Relaxed structures from a DFT study of Cl on O's site in amorphous In-Ga-Zn oxide (In:Ga:Zn = 2:3:1)

They can include metastable forms and reference structures, such as a clean host or a free molecule. Learned potentials proposed many of the starting structures, and made any amorphous part.

A periodic cell (ClGa36In24O101Zn12, charge +1), relaxed in r2SCAN:
174
Lattice="13.0269 0 0 0 13.0269 0 0 0 13.0269" pbc="T T T"
Ga 9.763 0.102 0.065
O 0.755 0.501 0.125
O 6.474 6.357 0.173
Ga 9.487 8.781 0.175
Ga 3.882 9.796 0.246
O 11.189 9.627 0.356
O 3.145 8.11 0.622
O 5.533 10.734 0.602
O 3.255 0.288 0.816
O 8.45 12.076 0.8
Ga 1.911 12.034 0.855
In 4.281 4.037 1.108
Ga 4.836 12.446 1.114
O 5.932 2.654 1.217
In 9.957 3.436 1.26
Zn 6.753 9.234 1.265
O 2.406 3.172 1.367
Ga 12.633 4.738 1.392
O 0.596 6.325 1.354
O 12.014 2.919 1.455
In 12.586 0.926 1.858
O 9.376 8.175 1.917
O 3.36 10.973 1.872
O 10.633 0.339 1.983
Ga 6.576 6.257 2.009
In 12.177 10.008 2.129
O 0.522 11.615 2.075
O 10.854 5.164 2.18
Zn 3.819 7.498 2.287
O 6.079 0.031 2.391
Ga 7.628 11.95 2.389
O 8.171 5.544 2.504
O 5.838 7.946 2.453
O 8.477 2.547 2.626
Ga 6.616 1.828 2.686
O 5.314 5.036 2.672
Ga 9.739 6.533 2.799
O 7.53 10.159 2.89
Ga 1.722 3.008 3.04
O 0.611 8.85 2.995
O 2.903 6.042 3.104
O 0.501 4.37 3.211
O 1.025 1.304 3.286
In 2.16 10.188 3.318
In 0.979 6.76 3.395
O 10.692 10.284 3.539
Ga 9.082 9.277 3.625
In 9.726 1.197 3.778
O 3.523 8.664 3.896
O 8.228 12.795 3.868
Zn 5.484 9.224 4.019
In 7.912 4.087 4.119
Ga 4.066 5.013 4.063
O 12.125 6.512 4.12
O 6.178 2.724 4.233
O 3.183 3.365 4.206
In 11.753 4.449 4.3
O 9.571 7.593 4.33
O 11.232 2.358 4.584
O 5.354 11.028 4.666
O 9.773 4.795 4.899
O 1.619 11.148 5.024
In 1.138 0.159 5.051
O 3.302 0.482 5.106
Zn 11.359 11.077 5.142
O 7.164 5.653 5.208
Zn 11.456 7.883 5.16
O 8.459 9.845 5.37
In 7.298 11.58 5.367
O 8.556 2.303 5.465
O 4.302 5.913 5.648
O 1.575 7.241 5.577
Ga 3.403 7.755 5.561
Ga 3.176 2.236 5.672
Ga 4.535 12.327 5.662
Zn 9.002 6.359 5.95
O 5.301 8.3 5.901
O 12.367 12.595 5.864
O 1.39 1.99 6.143
O 12.075 9.517 6.095
O 6.138 0.104 6.204
In 6.649 2.094 6.234
Cl 9.652 12.408 6.177
Ga 6.206 6.673 6.337
In 10.216 3.12 6.383
O 12.14 4.302 6.579
In 1.08 9.914 6.659
O 4.537 2.668 6.843
O 10.677 7.169 6.808
O 3.009 9.143 6.799
O 1.979 4.543 6.894
Ga 0.593 3.33 7.126
O 7.746 7.448 7.125
Ga 8.009 9.214 7.069
Ga 1.469 6.301 7.162
Ga 4.782 9.67 7.241
O 6.572 10.396 7.269
O 4.216 11.548 7.346
Ga 11.447 0.109 7.355
In 4.019 4.791 7.581
O 9.423 4.617 7.694
O 11.112 1.808 7.789
O 5.86 5.734 7.916
O 1.223 11.667 7.875
In 11.119 8.848 7.981
O 3.055 6.645 8.079
O 7.027 2.757 8.2
In 11.242 5.693 8.171
O 0.171 6.671 8.375
O 9.254 9.677 8.352
Zn 6.287 11.966 8.485
Ga 2.914 12.098 8.535
O 8.146 12.719 8.462
O 2.915 0.937 8.627
Ga 4.548 1.92 8.676
O 0.011 9.396 8.676
O 11.335 11.906 8.732
O 0.494 2.89 8.896
Ga 8.176 4.033 8.886
O 4.876 8.836 8.918
O 5.581 0.601 9.3
O 4.066 3.569 9.279
Ga 0.01 11.421 9.269
Ga 6.395 6.399 9.54
Ga 3.602 7.63 9.501
Ga 1.523 1.575 9.645
Zn 11.132 2.601 9.555
O 10.77 7.375 9.568
In 9.282 11.477 9.618
In 7.588 1.183 9.749
Ga 0.395 7.864 9.793
O 9.185 2.735 9.907
O 11.487 4.638 9.953
O 3.16 11.159 10.014
O 0.543 0.072 10.128
O 7.64 5.219 10.195
O 7.209 7.939 10.168
Zn 9.138 8.303 10.229
O 6.778 10.893 10.228
O 4.687 6.372 10.418
O 2.147 8.391 10.373
Ga 5.955 9.294 10.404
O 1.673 5.434 10.915
O 10.11 10.013 10.864
Ga 2.004 10.196 10.949
In 0.204 3.889 10.996
O 0.137 10.61 10.969
In 3.463 4.392 11.055
O 11.957 2.149 11.227
O 1.872 2.526 11.196
O 8.707 12.804 11.254
O 7.035 2.474 11.352
In 11.202 6.23 11.444
O 12.904 7.543 11.511
Ga 12.647 0.551 11.676
Ga 8.772 2.996 11.693
O 4.775 8.925 11.766
Ga 11.534 10.565 11.847
Zn 8.009 5.956 12.128
O 9.515 7.3 12.07
In 7.173 11.562 12.188
O 4.262 2.87 12.282
O 11.326 12.388 12.284
Zn 4.825 7.047 12.396
Ga 5.801 1.895 12.541
O 5.772 0.092 12.607
O 9.227 4.513 12.58
O 12.305 4.886 12.588
In 1.607 6.704 12.643
O 2.32 10.645 12.66
O 7.876 9.535 12.785
Zn 2.495 1.824 12.927
O 3.589 5.565 12.873
O 9.469 1.886 12.962

A periodic cell (ClGa36In24O101Zn12, charge +1), relaxed in HSE06:
174
Lattice="13.0269 0 0 0 13.0269 0 0 0 13.0269" pbc="T T T"
O 0.719 0.475 0.183
O 6.49 6.408 0.208
Ga 9.488 8.757 0.185
Ga 3.883 9.77 0.225
O 11.183 9.627 0.328
O 3.172 8.069 0.598
O 5.535 10.701 0.572
O 8.504 12.118 0.684
O 3.264 0.244 0.809
Ga 1.922 12.004 0.849
In 4.327 4.004 1.111
Ga 4.848 12.402 1.123
O 5.974 2.627 1.215
In 9.944 3.4 1.284
O 0.596 6.292 1.344
Zn 6.775 9.267 1.303
O 11.981 2.901 1.449
O 2.464 3.151 1.399
Ga 12.587 4.734 1.406
In 12.573 0.944 1.926
O 9.389 8.148 1.913
O 3.392 10.926 1.862
Ga 6.563 6.278 2.04
In 12.187 9.992 2.097
O 0.593 11.518 2.072
O 10.832 5.145 2.202
O 6.144 0.014 2.323
Zn 3.809 7.513 2.301
Ga 7.774 12.028 2.318
O 10.813 0.188 2.459
O 8.145 5.558 2.549
O 5.843 7.977 2.492
Ga 6.676 1.799 2.69
O 8.53 2.541 2.661
O 5.289 5.055 2.669
Ga 9.728 6.517 2.818
O 7.655 10.246 2.812
O 0.616 8.824 2.954
Ga 1.733 3.022 3.051
O 2.888 6.061 3.123
O 0.478 4.353 3.194
O 1.056 1.318 3.302
In 2.125 10.2 3.294
In 0.968 6.76 3.379
Ga 9.107 9.285 3.604
O 10.757 10.198 3.551
O 8.191 12.89 3.85
In 9.782 1.226 3.909
O 3.47 8.668 3.906
In 7.928 4.087 4.139
Ga 4.05 5.028 4.068
O 12.133 6.514 4.123
Zn 5.403 9.218 4.054
O 6.222 2.705 4.225
O 3.177 3.384 4.231
In 11.764 4.478 4.343
O 9.569 7.604 4.328
O 5.328 11.041 4.636
O 11.262 2.446 4.698
O 9.77 4.824 4.919
O 1.588 11.168 4.999
In 1.137 0.184 5.058
O 3.295 0.495 5.137
Zn 11.457 7.904 5.144
Zn 11.412 11.111 5.093
O 7.145 5.619 5.238
O 8.399 9.864 5.313
In 7.274 11.602 5.261
O 8.577 2.325 5.509
O 1.567 7.194 5.582
Ga 3.366 7.746 5.567
Ga 3.169 2.251 5.689
O 4.293 5.91 5.657
Ga 4.529 12.331 5.663
Zn 8.996 6.388 5.945
O 5.259 8.291 5.907
O 12.373 12.629 5.876
O 12.095 9.538 6.089
Cl 9.656 12.37 6.144
O 6.14 0.103 6.168
O 1.391 2.002 6.167
In 6.656 2.086 6.227
Ga 6.191 6.671 6.334
In 10.216 3.181 6.427
O 12.164 4.346 6.633
In 1.073 9.958 6.652
O 10.697 7.177 6.807
O 2.974 9.152 6.787
O 4.538 2.673 6.853
O 1.991 4.533 6.948
Ga 7.98 9.241 7.015
O 7.73 7.478 7.075
Ga 0.595 3.334 7.158
Ga 1.469 6.289 7.177
Ga 4.753 9.668 7.233
O 6.537 10.399 7.235
Ga 11.421 0.139 7.336
O 4.19 11.551 7.336
In 4.025 4.803 7.599
O 9.449 4.655 7.743
O 11.07 1.821 7.805
O 5.854 5.751 7.926
O 1.217 11.674 7.891
In 11.12 8.856 7.95
O 3.057 6.647 8.082
O 7.072 2.787 8.171
In 11.269 5.723 8.185
O 9.256 9.685 8.275
O 0.188 6.691 8.394
Zn 6.282 11.965 8.449
O 8.131 12.729 8.415
Ga 2.905 12.11 8.539
O 2.891 0.945 8.652
Ga 4.506 1.926 8.669
O 13.006 9.421 8.672
O 11.326 11.945 8.721
O 0.478 2.878 8.92
Ga 8.195 4.055 8.909
O 4.853 8.84 8.904
O 5.581 0.622 9.237
O 4.068 3.577 9.294
Ga 13.016 11.437 9.268
Ga 3.597 7.631 9.502
In 9.272 11.456 9.505
Zn 11.132 2.624 9.567
Ga 6.382 6.389 9.558
O 10.792 7.41 9.568
In 7.569 1.218 9.662
Ga 1.501 1.571 9.676
Ga 0.391 7.907 9.785
O 9.178 2.748 9.935
O 11.505 4.668 9.968
O 3.147 11.195 10.027
O 7.209 7.937 10.137
O 0.544 0.062 10.161
O 7.617 5.208 10.223
Zn 9.14 8.303 10.232
O 6.761 10.877 10.208
O 2.144 8.421 10.334
O 4.678 6.378 10.419
Ga 5.942 9.277 10.372
O 10.087 10.045 10.811
Ga 2.001 10.208 10.938
In 0.184 3.882 11.039
O 1.671 5.39 10.98
O 0.126 10.604 10.959
In 3.454 4.351 11.082
O 8.637 12.777 11.116
O 11.966 2.138 11.229
O 1.854 2.51 11.232
O 7.041 2.39 11.354
In 11.252 6.274 11.432
O 12.948 7.543 11.51
Ga 12.663 0.555 11.708
Ga 8.74 2.975 11.717
O 4.771 8.914 11.739
Ga 11.514 10.551 11.811
O 9.537 7.285 12.064
Zn 8.015 5.95 12.164
In 7.117 11.501 12.166
O 11.302 12.387 12.22
O 4.273 2.832 12.292
Zn 4.833 7.033 12.396
Ga 5.801 1.846 12.55
O 5.759 0.047 12.59
O 12.244 4.88 12.602
Ga 9.636 0.074 12.672
O 9.123 4.452 12.672
In 1.63 6.676 12.666
O 2.32 10.617 12.655
O 7.893 9.528 12.791
O 9.52 1.841 12.94
O 3.626 5.52 12.874
Zn 2.506 1.807 12.964

A periodic cell (ClGa36In24O101Zn12, charge -1), relaxed in r2SCAN:
174
Lattice="13.0269 0 0 0 13.0269 0 0 0 13.0269" pbc="T T T"
O 0.798 0.582 0.024
Ga 9.556 8.916 0.035
O 6.4 6.274 0.065
Ga 3.814 9.81 0.126
Ga 9.772 0.104 0.163
O 11.295 9.683 0.409
O 3.124 8.083 0.5
O 5.486 10.724 0.61
O 3.257 0.267 0.85
Ga 1.923 11.97 0.794
O 8.429 12.091 0.928
In 10.096 3.34 1.127
In 4.231 4.033 1.126
O 5.915 2.647 1.226
Ga 4.833 12.415 1.197
O 0.551 6.412 1.34
Zn 6.749 9.242 1.253
O 12.146 2.933 1.405
O 2.37 3.161 1.394
Ga 12.65 4.788 1.403
O 10.679 0.578 1.793
O 9.282 8.213 1.778
O 3.284 10.923 1.815
In 12.734 0.871 1.865
Ga 6.491 6.284 1.892
O 0.418 11.759 1.862
O 10.803 5.14 2.142
Zn 3.745 7.515 2.198
In 12.346 10.022 2.219
O 8.11 5.615 2.371
O 5.792 7.946 2.357
O 6.149 13.024 2.519
Ga 6.676 1.811 2.642
O 8.506 2.568 2.61
Ga 9.7 6.593 2.606
Ga 7.691 11.904 2.615
O 5.345 5.009 2.679
O 2.875 5.974 2.958
O 0.903 9.002 3.043
O 7.419 10.087 3.021
Ga 1.675 3.045 3.08
O 0.476 4.443 3.234
O 1.064 1.34 3.405
In 1.001 6.877 3.379
Ga 9.034 9.222 3.587
O 10.774 9.881 3.564
In 2.573 10.306 3.648
In 9.859 1.258 3.658
In 7.835 4.22 3.918
O 3.578 8.484 3.871
Ga 4.027 5.059 4.028
O 12.064 6.628 3.983
Zn 5.539 9.264 4.031
O 8.658 12.627 3.961
O 6.302 2.729 4.205
O 3.191 3.388 4.208
O 9.391 7.494 4.232
In 11.686 4.575 4.29
Cl 11.854 12.575 4.3
O 11.244 2.497 4.534
O 4.616 10.892 4.538
O 9.654 4.658 4.909
Zn 11.366 7.998 5.024
O 1.509 11.21 5.135
In 1.077 0.174 5.31
O 3.373 0.46 5.254
O 7.097 5.488 5.323
Zn 10.741 10.821 5.361
O 1.581 7.123 5.522
O 8.869 10.081 5.474
Ga 3.206 2.224 5.647
O 4.283 5.909 5.626
Ga 3.376 7.734 5.583
Ga 4.744 12.317 5.634
O 8.673 1.742 5.703
Zn 8.99 6.294 5.908
O 5.288 8.296 5.875
O 6.371 0.075 6.045
O 11.992 9.535 6.114
In 8.513 12.551 6.137
O 1.419 2.036 6.177
In 6.644 2.152 6.186
Ga 6.22 6.711 6.318
In 10.209 3.024 6.365
O 12.112 4.305 6.563
O 10.694 7.086 6.689
O 2.946 9.211 6.688
O 4.56 2.716 6.821
In 0.978 10.124 6.838
O 7.791 7.543 6.919
O 1.965 4.556 6.961
Ga 8.018 9.329 6.966
Ga 0.57 3.357 7.124
Ga 1.424 6.315 7.161
Ga 4.732 9.697 7.166
O 6.527 10.339 7.223
O 12.909 12.342 7.17
O 4.342 11.619 7.401
Ga 11.071 12.841 7.353
In 4.016 4.839 7.559
O 11.011 1.65 7.745
O 9.4 4.557 7.661
O 5.851 5.807 7.91
In 11.033 8.763 7.913
O 3.05 6.717 7.996
In 11.222 5.657 8.136
O 6.982 2.744 8.178
O 8.171 12.627 8.327
O 0.149 6.669 8.396
O 9.189 9.618 8.42
Zn 6.27 11.875 8.424
O 12.87 9.38 8.624
O 2.973 0.98 8.682
Ga 4.617 1.986 8.655
O 1.705 11.13 8.667
Ga 3.281 12.158 8.824
O 0.43 2.909 8.884
Ga 8.156 4.012 8.866
O 4.802 8.903 8.884
O 11.1 11.947 9.035
Ga 12.964 11.693 9.134
O 5.599 0.578 9.213
O 4.115 3.624 9.277
Zn 11.124 2.476 9.484
O 10.646 7.307 9.501
Ga 3.552 7.679 9.457
Ga 1.534 1.644 9.616
Ga 6.328 6.376 9.582
In 7.592 1.115 9.709
Ga 0.388 7.978 9.746
In 9.19 11.346 9.749
O 9.141 2.686 9.871
O 11.434 4.622 9.932
O 0.524 0.199 10.113
O 7.135 7.935 10.139
O 7.605 5.194 10.179
Zn 9.062 8.249 10.187
O 6.837 10.892 10.216
O 2.131 8.543 10.259
Ga 5.908 9.338 10.346
O 4.597 6.388 10.382
O 3.644 11.356 10.383
Ga 2.06 10.448 10.687
O 1.625 5.468 10.901
O 0.121 10.74 10.853
In 0.134 3.911 10.989
In 3.389 4.368 11.059
O 10.044 9.911 11.112
O 11.874 2.185 11.23
O 1.861 2.616 11.168
O 8.572 12.791 11.199
O 6.952 2.454 11.285
In 11.18 6.259 11.38
O 12.866 7.589 11.443
Ga 8.682 2.996 11.644
Ga 12.592 0.585 11.666
O 4.81 8.921 11.751
Ga 11.623 10.581 11.847
Zn 8.025 5.958 12.141
O 9.493 7.302 12.059
O 11.264 12.415 12.244
O 4.22 2.842 12.3
In 7.133 11.565 12.262
Zn 4.75 7.044 12.353
Ga 5.773 1.896 12.542
O 9.217 4.479 12.54
O 2.245 10.626 12.539
O 12.265 4.939 12.588
In 1.548 6.755 12.605
O 5.79 0.107 12.719
O 7.855 9.586 12.793
Zn 2.461 1.815 12.938
O 9.322 1.854 12.907
O 3.547 5.528 12.86

A periodic cell (ClGa36In24O101Zn12, charge -1), relaxed in HSE06:
174
Lattice="13.0269 0 0 0 13.0269 0 0 0 13.0269" pbc="T T T"
O 0.794 0.584 0.041
Ga 9.556 8.905 0.04
O 6.424 6.307 0.081
Ga 3.797 9.792 0.13
Ga 9.818 0.101 0.223
O 11.295 9.68 0.375
O 3.128 8.05 0.492
O 5.468 10.724 0.608
O 3.266 0.218 0.85
Ga 1.929 11.931 0.813
O 8.444 12.103 0.92
In 10.084 3.353 1.134
In 4.241 4.007 1.118
O 5.923 2.639 1.22
Ga 4.866 12.421 1.171
O 0.554 6.392 1.345
Zn 6.744 9.264 1.256
O 12.116 2.93 1.411
O 2.403 3.129 1.417
Ga 12.628 4.785 1.414
O 10.709 0.557 1.833
O 9.285 8.198 1.771
O 3.246 10.859 1.817
In 12.75 0.875 1.877
Ga 6.478 6.284 1.904
O 0.406 11.754 1.85
O 10.792 5.145 2.156
Zn 3.744 7.516 2.21
In 12.343 10.022 2.186
O 8.088 5.616 2.41
O 5.79 7.952 2.364
O 6.173 0.009 2.495
Ga 6.689 1.824 2.644
O 8.521 2.572 2.617
Ga 9.68 6.585 2.607
Ga 7.71 11.915 2.611
O 5.299 5.024 2.66
O 2.849 5.996 2.99
O 0.876 8.999 3.035
O 7.446 10.102 3.004
Ga 1.678 3.033 3.088
O 0.461 4.411 3.221
O 1.059 1.333 3.418
In 0.994 6.89 3.38
O 10.768 9.918 3.503
Ga 9.05 9.228 3.574
In 9.87 1.267 3.668
In 2.55 10.298 3.659
In 7.861 4.215 3.949
O 3.56 8.492 3.881
Ga 4.003 5.059 4.03
O 12.1 6.596 4.024
Zn 5.514 9.267 4.034
O 8.653 12.66 3.959
O 6.327 2.741 4.207
O 3.185 3.384 4.22
O 9.432 7.506 4.223
In 11.699 4.564 4.308
Cl 11.86 12.587 4.314
O 4.604 10.902 4.532
O 11.227 2.506 4.554
O 9.667 4.669 4.923
Zn 11.375 7.967 5.046
O 1.498 11.2 5.148
In 1.065 0.165 5.347
O 3.362 0.455 5.289
O 7.107 5.509 5.313
Zn 10.75 10.805 5.314
O 8.887 10.067 5.448
O 1.582 7.134 5.54
O 4.278 5.905 5.626
Ga 3.379 7.727 5.585
Ga 4.743 12.315 5.64
O 8.66 1.78 5.702
Ga 3.196 2.222 5.658
Zn 8.997 6.316 5.906
O 5.286 8.29 5.871
O 6.369 0.088 6.021
O 11.989 9.532 6.105
In 8.522 12.6 6.134
O 1.413 2.039 6.178
In 6.633 2.152 6.191
Ga 6.229 6.718 6.317
In 10.2 3.041 6.375
O 12.12 4.303 6.571
O 10.699 7.088 6.714
O 2.959 9.201 6.694
O 4.555 2.715 6.828
In 0.987 10.073 6.824
O 7.792 7.564 6.902
Ga 8.027 9.347 6.943
O 1.981 4.548 6.963
Ga 0.578 3.36 7.133
Ga 1.437 6.302 7.162
Ga 4.742 9.689 7.169
O 6.528 10.34 7.207
O 12.881 12.423 7.154
Ga 11.053 12.89 7.343
O 4.349 11.615 7.409
In 4.023 4.844 7.565
O 9.424 4.559 7.687
O 10.978 1.684 7.761
O 5.846 5.822 7.905
In 11.035 8.772 7.91
O 3.052 6.706 8.009
In 11.235 5.659 8.145
O 7.013 2.755 8.162
O 8.149 12.631 8.31
O 0.171 6.619 8.411
O 9.2 9.632 8.394
Zn 6.261 11.865 8.439
O 12.892 9.321 8.583
O 1.66 11.15 8.586
O 2.952 0.98 8.686
Ga 4.583 1.983 8.654
Ga 3.233 12.151 8.788
O 0.437 2.919 8.89
Ga 8.171 4.012 8.879
O 4.811 8.907 8.889
O 11.098 11.952 9
Ga 12.961 11.747 9.094
O 5.599 0.602 9.194
O 4.105 3.627 9.28
Zn 11.114 2.506 9.498
O 10.67 7.323 9.502
Ga 3.562 7.686 9.452
Ga 1.524 1.653 9.629
Ga 6.329 6.379 9.577
In 7.583 1.123 9.684
Ga 0.403 7.951 9.73
In 9.192 11.365 9.711
O 9.134 2.687 9.892
O 11.446 4.645 9.948
O 0.521 0.205 10.121
O 7.145 7.931 10.134
O 7.598 5.196 10.173
Zn 9.076 8.263 10.183
O 2.132 8.553 10.229
O 6.815 10.884 10.222
O 4.605 6.4 10.378
Ga 5.915 9.321 10.359
O 3.553 11.383 10.364
Ga 2.017 10.44 10.695
O 0.099 10.742 10.803
In 0.126 3.914 11.013
O 1.627 5.442 10.953
In 3.382 4.341 11.069
O 10.032 9.935 11.076
O 8.547 12.793 11.138
O 11.893 2.188 11.227
O 1.853 2.615 11.18
O 6.957 2.434 11.288
In 11.212 6.29 11.375
O 12.904 7.577 11.437
Ga 12.599 0.592 11.678
Ga 8.68 2.954 11.666
O 4.81 8.919 11.757
Ga 11.606 10.59 11.814
Zn 8.032 5.95 12.133
O 9.513 7.298 12.053
In 7.166 11.574 12.243
O 11.268 12.42 12.245
O 4.217 2.812 12.299
Zn 4.763 7.029 12.348
Ga 5.778 1.886 12.537
O 2.225 10.6 12.541
O 9.16 4.441 12.578
O 12.237 4.943 12.598
In 1.558 6.737 12.626
O 5.811 0.098 12.704
O 7.872 9.607 12.803
O 9.362 1.833 12.922
O 3.578 5.495 12.854
Zn 2.466 1.789 12.953
